Relaxed structures from a DFT study of these cases:
- the etch step (*Ge)2(*SiCl)SiCl + Cl2(g) → (*Ge)2SiCl2 + *SiCl2 (Cl2 breaking the Si-Si dimer bond; Ge in place of two of the site's Si neighbours) on Si(100)-(2×1), with one Cl on each dimer atom
- the etch step Cl2(g) → Cl (held as an anion, near the surface but with no covalent bond to it) + Cl (on the site's own Si and its neighbour Si), with the surface's Si-Si (the named bond) parted (the first reaction of Cl2 near the Si-Si dimer bond of (*Ge)2(*SiCl)SiCl; Ge in place of two of the site's Si neighbours) on Si(100)-(2×1), with one Cl on each dimer atom

They can include metastable forms and reference structures, such as a clean host or a free molecule. Learned potentials proposed many of the starting structures, and made any amorphous part.

A slab (Cl10Ge2H16Si54), relaxed in r2SCAN+rVV10 with the first 32 atoms held:
82
Lattice="10.8715 0 0 0 10.8715 0 0 0 27.5" pbc="T T F"
H 0.805 0.805 6.004
H 6.24 0.804 6
H 1.913 1.913 6.004
H 7.35 1.914 6
H 3.523 3.523 6.004
H 8.958 3.522 6
H 4.63 4.63 6.004
H 10.068 4.632 6
H 0.804 6.24 6
H 6.241 6.241 6.004
H 1.914 7.35 6
H 7.348 7.348 6.004
H 3.522 8.958 6
H 8.959 8.959 6.004
H 4.632 10.068 6
H 10.066 10.066 6.004
Si 0 0 6.927
Si 5.436 0 6.927
Si 2.718 2.718 6.927
Si 8.154 2.718 6.927
Si 0 5.436 6.927
Si 5.436 5.436 6.927
Si 2.718 8.154 6.927
Si 8.154 8.154 6.927
Si 4.077 1.359 8.286
Si 9.513 1.359 8.286
Si 1.359 4.077 8.286
Si 6.795 4.077 8.286
Si 4.077 6.795 8.286
Si 9.513 6.795 8.286
Si 1.359 9.513 8.286
Si 6.795 9.513 8.286
Si 8.131 0.023 9.643
Si 5.459 2.695 9.644
Si 10.851 2.74 9.644
Si 8.175 5.414 9.641
Si 2.699 5.455 9.643
Si 0.019 8.134 9.64
Si 5.414 8.174 9.644
Si 2.739 10.851 9.641
Si 1.361 1.36 10.924
Si 4.079 4.074 10.926
Si 6.795 6.792 10.923
Si 9.509 9.514 10.922
Si 6.797 1.358 11.083
Si 9.51 4.076 11.076
Si 1.357 6.795 11.069
Si 4.078 9.516 11.074
Si 10.866 0.005 12.242
Si 2.728 2.708 12.246
Si 5.448 5.423 12.243
Si 8.149 8.156 12.245
Si 8.157 2.718 12.482
Si 10.858 5.45 12.462
Si 2.702 8.167 12.456
Si 5.436 10.869 12.48
Si 9.577 1.288 13.733
Si 4.015 1.422 13.731
Si 6.732 4.138 13.733
Si 9.445 6.864 13.72
Si 6.866 9.451 13.732
Si 1.285 9.577 13.712
Ge 1.41 4.016 13.765
Ge 4.141 6.748 13.754
Si 2.228 0.475 14.939
Si 7.665 5.932 14.943
Si 10.37 8.654 14.935
Si 8.661 10.364 14.941
Si 0.499 2.167 14.972
Si 4.945 3.207 14.96
Si 3.243 4.921 14.995
Si 5.981 7.663 14.971
Cl 2.757 10.777 16.842
Cl 10.858 2.647 16.916
Cl 5.45 2.689 16.886
Cl 2.763 5.436 16.924
Cl 8.183 5.415 16.868
Cl 0.003 8.149 16.866
Cl 5.508 8.142 16.914
Cl 8.167 10.858 16.877
Cl 2.288 2.623 19.149
Cl 3.838 2.593 20.407

A slab (Cl10Ge2H16Si54), relaxed in r2SCAN+rVV10 with the first 32 atoms held:
82
Lattice="10.8715 0 0 0 10.8715 0 0 0 27.5" pbc="T T F"
H 0.805 0.805 6.004
H 6.24 0.804 6
H 1.913 1.913 6.004
H 7.35 1.914 6
H 3.523 3.523 6.004
H 8.958 3.522 6
H 4.63 4.63 6.004
H 10.068 4.632 6
H 0.804 6.24 6
H 6.241 6.241 6.004
H 1.914 7.35 6
H 7.348 7.348 6.004
H 3.522 8.958 6
H 8.959 8.959 6.004
H 4.632 10.068 6
H 10.066 10.066 6.004
Si 0 0 6.927
Si 5.436 0 6.927
Si 2.718 2.718 6.927
Si 8.154 2.718 6.927
Si 0 5.436 6.927
Si 5.436 5.436 6.927
Si 2.718 8.154 6.927
Si 8.154 8.154 6.927
Si 4.077 1.359 8.286
Si 9.513 1.359 8.286
Si 1.359 4.077 8.286
Si 6.795 4.077 8.286
Si 4.077 6.795 8.286
Si 9.513 6.795 8.286
Si 1.359 9.513 8.286
Si 6.795 9.513 8.286
Si 8.131 0.022 9.644
Si 5.459 2.695 9.644
Si 10.851 2.74 9.643
Si 8.175 5.415 9.641
Si 2.698 5.455 9.643
Si 0.019 8.135 9.641
Si 5.414 8.175 9.643
Si 2.739 10.851 9.642
Si 1.36 1.359 10.925
Si 4.079 4.074 10.925
Si 6.795 6.794 10.922
Si 9.51 9.513 10.925
Si 6.796 1.357 11.082
Si 9.511 4.076 11.075
Si 1.356 6.797 11.069
Si 4.077 9.515 11.075
Si 10.868 0.004 12.246
Si 2.728 2.708 12.245
Si 5.447 5.427 12.24
Si 8.148 8.156 12.249
Si 8.157 2.717 12.478
Si 10.858 5.452 12.461
Si 2.702 8.167 12.459
Si 5.436 10.868 12.48
Si 9.572 1.287 13.733
Si 4.014 1.42 13.729
Si 6.734 4.142 13.724
Si 9.445 6.863 13.723
Si 6.864 9.451 13.736
Si 1.288 9.578 13.72
Ge 1.41 4.016 13.763
Ge 4.139 6.744 13.756
Si 2.22 0.487 14.942
Si 4.953 3.204 14.948
Si 7.663 5.931 14.946
Si 10.37 8.654 14.937
Si 8.66 10.363 14.944
Si 0.49 2.174 14.971
Si 3.245 4.913 14.997
Si 5.977 7.661 14.973
Cl 0.008 2.649 16.916
Cl 5.508 2.672 16.857
Cl 2.766 5.416 16.93
Cl 8.169 5.416 16.874
Cl 5.497 8.134 16.917
Cl 0.001 8.15 16.869
Cl 2.735 10.837 16.868
Cl 8.175 10.847 16.885
Cl 2.779 2.602 19.311
Cl 4.069 3.914 20.071

A slab (Cl10Ge2H16Si54), relaxed in r2SCAN+rVV10 with the first 32 atoms held:
82
Lattice="10.8715 0 0 0 10.8715 0 0 0 27.5" pbc="T T F"
H 0.805 0.805 6.004
H 6.24 0.804 6
H 1.913 1.913 6.004
H 7.35 1.914 6
H 3.523 3.523 6.004
H 8.958 3.522 6
H 4.63 4.63 6.004
H 10.068 4.632 6
H 0.804 6.24 6
H 6.241 6.241 6.004
H 1.914 7.35 6
H 7.348 7.348 6.004
H 3.522 8.958 6
H 8.959 8.959 6.004
H 4.632 10.068 6
H 10.066 10.066 6.004
Si 0 0 6.927
Si 5.436 0 6.927
Si 2.718 2.718 6.927
Si 8.154 2.718 6.927
Si 0 5.436 6.927
Si 5.436 5.436 6.927
Si 2.718 8.154 6.927
Si 8.154 8.154 6.927
Si 4.077 1.359 8.286
Si 9.513 1.359 8.286
Si 1.359 4.077 8.286
Si 6.795 4.077 8.286
Si 4.077 6.795 8.286
Si 9.513 6.795 8.286
Si 1.359 9.513 8.286
Si 6.795 9.513 8.286
Si 8.131 0.022 9.643
Si 5.458 2.695 9.643
Si 10.852 2.739 9.643
Si 8.175 5.415 9.642
Si 2.698 5.455 9.644
Si 0.02 8.133 9.64
Si 5.414 8.174 9.643
Si 2.74 10.85 9.642
Si 1.361 1.36 10.924
Si 4.079 4.074 10.926
Si 6.793 6.794 10.923
Si 9.511 9.512 10.922
Si 6.794 1.357 11.081
Si 9.513 4.076 11.075
Si 1.357 6.797 11.07
Si 4.078 9.513 11.076
Si 10.868 0.003 12.242
Si 2.728 2.708 12.247
Si 5.444 5.427 12.242
Si 8.149 8.156 12.245
Si 8.158 2.717 12.475
Si 10.86 5.451 12.462
Si 2.703 8.165 12.463
Si 5.436 10.866 12.48
Si 9.571 1.285 13.727
Si 4.015 1.418 13.731
Si 6.737 4.143 13.721
Si 9.445 6.864 13.719
Si 6.866 9.45 13.733
Si 1.288 9.58 13.719
Ge 1.413 4.017 13.766
Ge 4.136 6.741 13.766
Si 2.214 0.494 14.94
Si 4.961 3.201 14.947
Si 7.665 5.933 14.943
Si 10.37 8.653 14.935
Si 8.661 10.363 14.943
Si 0.481 2.178 14.968
Si 3.249 4.903 15.008
Si 5.979 7.662 14.971
Cl 5.526 2.669 16.851
Cl 10.839 2.658 16.899
Cl 8.18 5.419 16.868
Cl 0.01 8.141 16.862
Cl 5.499 8.15 16.911
Cl 2.722 10.818 16.869
Cl 8.176 10.846 16.883
Cl 2.785 5.364 16.956
Cl 2.779 2.188 19.139
Cl 3.063 3.657 20.462

A slab (Cl10Ge2H16Si54), relaxed in r2SCAN+rVV10 with the first 32 atoms held:
82
Lattice="10.8715 0 0 0 10.8715 0 0 0 27.5" pbc="T T F"
H 0.805 0.805 6.004
H 6.24 0.804 6
H 1.913 1.913 6.004
H 7.35 1.914 6
H 3.523 3.523 6.004
H 8.958 3.522 6
H 4.63 4.63 6.004
H 10.068 4.632 6
H 0.804 6.24 6
H 6.241 6.241 6.004
H 1.914 7.35 6
H 7.348 7.348 6.004
H 3.522 8.958 6
H 8.959 8.959 6.004
H 4.632 10.068 6
H 10.066 10.066 6.004
Si 0 0 6.927
Si 5.436 0 6.927
Si 2.718 2.718 6.927
Si 8.154 2.718 6.927
Si 0 5.436 6.927
Si 5.436 5.436 6.927
Si 2.718 8.154 6.927
Si 8.154 8.154 6.927
Si 4.077 1.359 8.286
Si 9.513 1.359 8.286
Si 1.359 4.077 8.286
Si 6.795 4.077 8.286
Si 4.077 6.795 8.286
Si 9.513 6.795 8.286
Si 1.359 9.513 8.286
Si 6.795 9.513 8.286
Si 8.132 0.022 9.644
Si 5.459 2.696 9.643
Si 10.85 2.74 9.643
Si 8.174 5.415 9.643
Si 2.698 5.456 9.644
Si 0.02 8.134 9.64
Si 5.414 8.173 9.643
Si 2.739 10.85 9.642
Si 1.359 1.359 10.922
Si 4.079 4.075 10.925
Si 6.793 6.793 10.925
Si 9.512 9.513 10.923
Si 6.796 1.36 11.081
Si 9.511 4.076 11.076
Si 1.356 6.797 11.07
Si 4.077 9.513 11.075
Si 10.868 0.004 12.245
Si 2.727 2.708 12.24
Si 5.445 5.425 12.247
Si 8.151 8.155 12.245
Si 8.157 2.719 12.48
Si 10.858 5.453 12.463
Si 2.701 8.166 12.461
Si 5.437 10.868 12.475
Si 9.574 1.288 13.732
Si 4.01 1.417 13.721
Si 6.736 4.142 13.731
Si 9.443 6.863 13.724
Si 6.869 9.454 13.726
Si 1.289 9.58 13.72
Ge 1.411 4.015 13.761
Ge 4.138 6.745 13.765
Si 2.22 0.488 14.943
Si 4.956 3.191 14.947
Si 10.371 8.654 14.936
Si 8.663 10.364 14.942
Si 0.491 2.174 14.971
Si 3.25 4.903 14.998
Si 7.661 5.937 14.952
Si 5.979 7.673 14.968
Cl 5.487 2.623 16.85
Cl 0.004 2.657 16.91
Cl 2.744 5.372 16.945
Cl 8.166 5.425 16.88
Cl 0.01 8.145 16.864
Cl 5.492 8.194 16.895
Cl 2.733 10.847 16.869
Cl 8.178 10.851 16.881
Cl 5.058 5.383 19.143
Cl 6.604 5.457 20.406

A slab (Cl10Ge2H16Si54), relaxed in r2SCAN+rVV10 with the first 32 atoms held:
82
Lattice="10.8715 0 0 0 10.8715 0 0 0 27.5" pbc="T T F"
H 0.805 0.805 6.004
H 6.24 0.804 6
H 1.913 1.913 6.004
H 7.35 1.914 6
H 3.523 3.523 6.004
H 8.958 3.522 6
H 4.63 4.63 6.004
H 10.068 4.632 6
H 0.804 6.24 6
H 6.241 6.241 6.004
H 1.914 7.35 6
H 7.348 7.348 6.004
H 3.522 8.958 6
H 8.959 8.959 6.004
H 4.632 10.068 6
H 10.066 10.066 6.004
Si 0 0 6.927
Si 5.436 0 6.927
Si 2.718 2.718 6.927
Si 8.154 2.718 6.927
Si 0 5.436 6.927
Si 5.436 5.436 6.927
Si 2.718 8.154 6.927
Si 8.154 8.154 6.927
Si 4.077 1.359 8.286
Si 9.513 1.359 8.286
Si 1.359 4.077 8.286
Si 6.795 4.077 8.286
Si 4.077 6.795 8.286
Si 9.513 6.795 8.286
Si 1.359 9.513 8.286
Si 6.795 9.513 8.286
Si 8.131 0.022 9.643
Si 5.458 2.695 9.643
Si 10.852 2.74 9.643
Si 8.175 5.414 9.642
Si 2.698 5.456 9.644
Si 0.019 8.134 9.64
Si 5.414 8.175 9.643
Si 2.739 10.851 9.642
Si 1.361 1.36 10.925
Si 4.079 4.074 10.925
Si 6.795 6.794 10.923
Si 9.511 9.513 10.923
Si 6.795 1.358 11.081
Si 9.512 4.076 11.075
Si 1.357 6.797 11.07
Si 4.077 9.514 11.076
Si 10.869 0.003 12.245
Si 2.729 2.709 12.245
Si 5.446 5.426 12.241
Si 8.149 8.157 12.245
Si 8.158 2.716 12.476
Si 10.858 5.453 12.461
Si 2.7 8.168 12.461
Si 5.436 10.868 12.48
Si 9.572 1.285 13.728
Si 4.012 1.417 13.73
Si 6.736 4.142 13.723
Si 9.445 6.865 13.72
Si 6.866 9.451 13.732
Si 1.29 9.582 13.723
Ge 1.407 4.014 13.763
Ge 4.139 6.744 13.759
Si 4.958 3.199 14.947
Si 7.665 5.933 14.943
Si 10.371 8.655 14.936
Si 8.661 10.364 14.942
Si 2.218 0.491 14.95
Si 0.484 2.173 14.97
Si 3.25 4.905 14.992
Si 5.979 7.663 14.971
Cl 5.502 2.677 16.86
Cl 10.849 2.661 16.9
Cl 2.783 5.408 16.94
Cl 8.18 5.418 16.868
Cl 0.009 8.145 16.865
Cl 5.496 8.145 16.911
Cl 2.735 10.851 16.875
Cl 8.171 10.852 16.88
Cl 2.754 3.203 19.238
Cl 2.523 1.829 20.669

A slab (Cl10Ge2H16Si54), relaxed in r2SCAN+rVV10 with the first 32 atoms held:
82
Lattice="10.8715 0 0 0 10.8715 0 0 0 27.5" pbc="T T F"
H 0.805 0.805 6.004
H 6.24 0.804 6
H 1.913 1.913 6.004
H 7.35 1.914 6
H 3.523 3.523 6.004
H 8.958 3.522 6
H 4.63 4.63 6.004
H 10.068 4.632 6
H 0.804 6.24 6
H 6.241 6.241 6.004
H 1.914 7.35 6
H 7.348 7.348 6.004
H 3.522 8.958 6
H 8.959 8.959 6.004
H 4.632 10.068 6
H 10.066 10.066 6.004
Si 0 0 6.927
Si 5.436 0 6.927
Si 2.718 2.718 6.927
Si 8.154 2.718 6.927
Si 0 5.436 6.927
Si 5.436 5.436 6.927
Si 2.718 8.154 6.927
Si 8.154 8.154 6.927
Si 4.077 1.359 8.286
Si 9.513 1.359 8.286
Si 1.359 4.077 8.286
Si 6.795 4.077 8.286
Si 4.077 6.795 8.286
Si 9.513 6.795 8.286
Si 1.359 9.513 8.286
Si 6.795 9.513 8.286
Si 8.131 0.022 9.643
Si 5.459 2.694 9.644
Si 10.851 2.74 9.644
Si 8.175 5.414 9.642
Si 2.699 5.454 9.643
Si 0.019 8.134 9.641
Si 5.414 8.174 9.643
Si 2.739 10.852 9.642
Si 1.361 1.36 10.925
Si 4.079 4.073 10.925
Si 6.796 6.794 10.923
Si 9.51 9.514 10.923
Si 6.797 1.358 11.083
Si 9.51 4.076 11.077
Si 1.356 6.794 11.069
Si 4.078 9.516 11.075
Si 10.865 0.006 12.244
Si 2.729 2.709 12.246
Si 5.447 5.425 12.241
Si 8.149 8.157 12.246
Si 8.158 2.716 12.482
Si 10.859 5.45 12.462
Si 2.701 8.166 12.455
Si 5.437 10.868 12.48
Si 9.577 1.289 13.738
Si 4.013 1.418 13.731
Si 6.733 4.14 13.729
Si 9.445 6.864 13.72
Si 6.866 9.451 13.734
Si 1.285 9.576 13.712
Ge 1.408 4.012 13.766
Ge 4.141 6.747 13.754
Si 2.223 0.476 14.938
Si 4.942 3.21 14.949
Si 7.665 5.932 14.943
Si 10.369 8.654 14.936
Si 8.66 10.365 14.943
Si 0.498 2.168 14.981
Si 3.238 4.921 14.995
Si 5.98 7.662 14.972
Cl 2.749 10.784 16.844
Cl 0.033 2.638 16.928
Cl 5.494 2.691 16.874
Cl 2.761 5.436 16.924
Cl 8.187 5.411 16.866
Cl 0.002 8.149 16.866
Cl 5.505 8.141 16.914
Cl 8.168 10.855 16.881
Cl 3.234 2.634 19.142
Cl 1.718 2.476 20.432

A slab (Cl10Ge2H16Si54), relaxed in r2SCAN+rVV10 with the first 32 atoms held:
82
Lattice="10.8715 0 0 0 10.8715 0 0 0 27.5" pbc="T T F"
H 0.805 0.805 6.004
H 6.24 0.804 6
H 1.913 1.913 6.004
H 7.35 1.914 6
H 3.523 3.523 6.004
H 8.958 3.522 6
H 4.63 4.63 6.004
H 10.068 4.632 6
H 0.804 6.24 6
H 6.241 6.241 6.004
H 1.914 7.35 6
H 7.348 7.348 6.004
H 3.522 8.958 6
H 8.959 8.959 6.004
H 4.632 10.068 6
H 10.066 10.066 6.004
Si 0 0 6.927
Si 5.436 0 6.927
Si 2.718 2.718 6.927
Si 8.154 2.718 6.927
Si 0 5.436 6.927
Si 5.436 5.436 6.927
Si 2.718 8.154 6.927
Si 8.154 8.154 6.927
Si 4.077 1.359 8.286
Si 9.513 1.359 8.286
Si 1.359 4.077 8.286
Si 6.795 4.077 8.286
Si 4.077 6.795 8.286
Si 9.513 6.795 8.286
Si 1.359 9.513 8.286
Si 6.795 9.513 8.286
Si 8.138 0.012 9.64
Si 0.004 2.72 9.63
Si 5.455 2.686 9.645
Si 8.161 5.422 9.636
Si 2.696 5.463 9.637
Si 0.023 8.133 9.643
Si 5.406 8.175 9.639
Si 2.732 0.004 9.671
Si 4.061 4.07 10.912
Si 6.768 6.792 10.931
Si 9.52 9.514 10.931
Si 1.37 1.4 10.998
Si 9.524 4.057 11.005
Si 6.792 1.333 11.072
Si 1.377 6.808 11.073
Si 4.074 9.507 11.077
Si 5.44 5.37 12.238
Si 8.11 8.18 12.234
Si 2.7 2.837 12.339
Si 0.026 10.844 12.278
Si 8.229 2.666 12.399
Si 10.832 5.442 12.385
Si 2.743 8.147 12.495
Si 5.424 10.858 12.489
Si 6.85 4.108 13.602
Si 9.433 6.847 13.619
Si 9.593 1.264 13.735
Si 3.975 1.438 13.707
Ge 4.207 6.677 13.802
Si 6.869 9.46 13.782
Si 1.314 9.55 13.785
Ge 1.334 4.174 13.882
Si 5.46 2.787 14.911
Si 7.727 5.869 14.89
Si 10.332 8.579 14.892
Si 2.203 0.533 14.973
Si 0.453 2.211 15.001
Si 6.064 7.611 14.994
Si 8.718 10.32 14.968
Si 2.57 5.751 15.339
Cl 2.458 7.756 16.012
Cl 6.497 1.496 16.102
Cl 4.71 4.086 16.339
Cl 8.226 5.16 16.757
Cl 10.373 7.866 16.832
Cl 2.776 0.15 16.917
Cl 10.688 2.441 16.941
Cl 5.72 8.029 16.98
Cl 8.587 10.513 17.023
Cl 1.947 4.988 17.168

A slab (Cl10Ge2H16Si54), relaxed in r2SCAN+rVV10 with the first 32 atoms held:
82
Lattice="10.8715 0 0 0 10.8715 0 0 0 27.5" pbc="T T F"
H 0.805 0.805 6.004
H 6.24 0.804 6
H 1.913 1.913 6.004
H 7.35 1.914 6
H 3.523 3.523 6.004
H 8.958 3.522 6
H 4.63 4.63 6.004
H 10.068 4.632 6
H 0.804 6.24 6
H 6.241 6.241 6.004
H 1.914 7.35 6
H 7.348 7.348 6.004
H 3.522 8.958 6
H 8.959 8.959 6.004
H 4.632 10.068 6
H 10.066 10.066 6.004
Si 0 0 6.927
Si 5.436 0 6.927
Si 2.718 2.718 6.927
Si 8.154 2.718 6.927
Si 0 5.436 6.927
Si 5.436 5.436 6.927
Si 2.718 8.154 6.927
Si 8.154 8.154 6.927
Si 4.077 1.359 8.286
Si 9.513 1.359 8.286
Si 1.359 4.077 8.286
Si 6.795 4.077 8.286
Si 4.077 6.795 8.286
Si 9.513 6.795 8.286
Si 1.359 9.513 8.286
Si 6.795 9.513 8.286
Si 8.142 0.015 9.64
Si 5.468 2.698 9.645
Si 10.851 2.747 9.637
Si 2.691 5.459 9.637
Si 0.021 8.131 9.643
Si 5.434 8.15 9.632
Si 2.732 10.864 9.637
Si 8.15 5.421 9.671
Si 1.359 1.385 10.929
Si 4.085 4.092 10.911
Si 9.511 9.504 10.931
Si 6.754 6.782 11
Si 4.098 9.503 11.009
Si 6.821 1.361 11.072
Si 9.521 4.08 11.074
Si 1.347 6.778 11.073
Si 10.847 0.041 12.234
Si 2.778 2.718 12.233
Si 5.32 5.448 12.343
Si 8.181 8.127 12.28
Si 2.716 8.192 12.388
Si 5.486 10.801 12.405
Si 8.173 2.727 12.482
Si 0.005 5.413 12.494
Si 4.037 1.312 13.6
Si 1.309 9.59 13.621
Si 6.728 4.171 13.704
Si 6.889 9.432 13.739
Si 9.565 1.281 13.779
Ge 1.472 3.951 13.802
Si 9.476 6.838 13.787
Ge 3.982 6.814 13.886
Si 2.281 0.431 14.89
Si 5.367 2.698 14.903
Si 10.448 8.69 14.894
Si 0.539 2.091 14.991
Si 7.622 5.946 14.974
Si 5.944 7.697 15.005
Si 8.707 10.307 14.968
Si 2.399 5.583 15.345
Cl 0.384 5.682 16.01
Cl 6.606 1.621 16.112
Cl 4.097 3.527 16.32
Cl 0.287 8.647 16.833
Cl 2.992 10.818 16.759
Cl 7.997 5.372 16.919
Cl 5.723 8.335 16.945
Cl 0.121 2.43 16.978
Cl 8.521 10.453 17.022
Cl 3.127 6.252 17.177
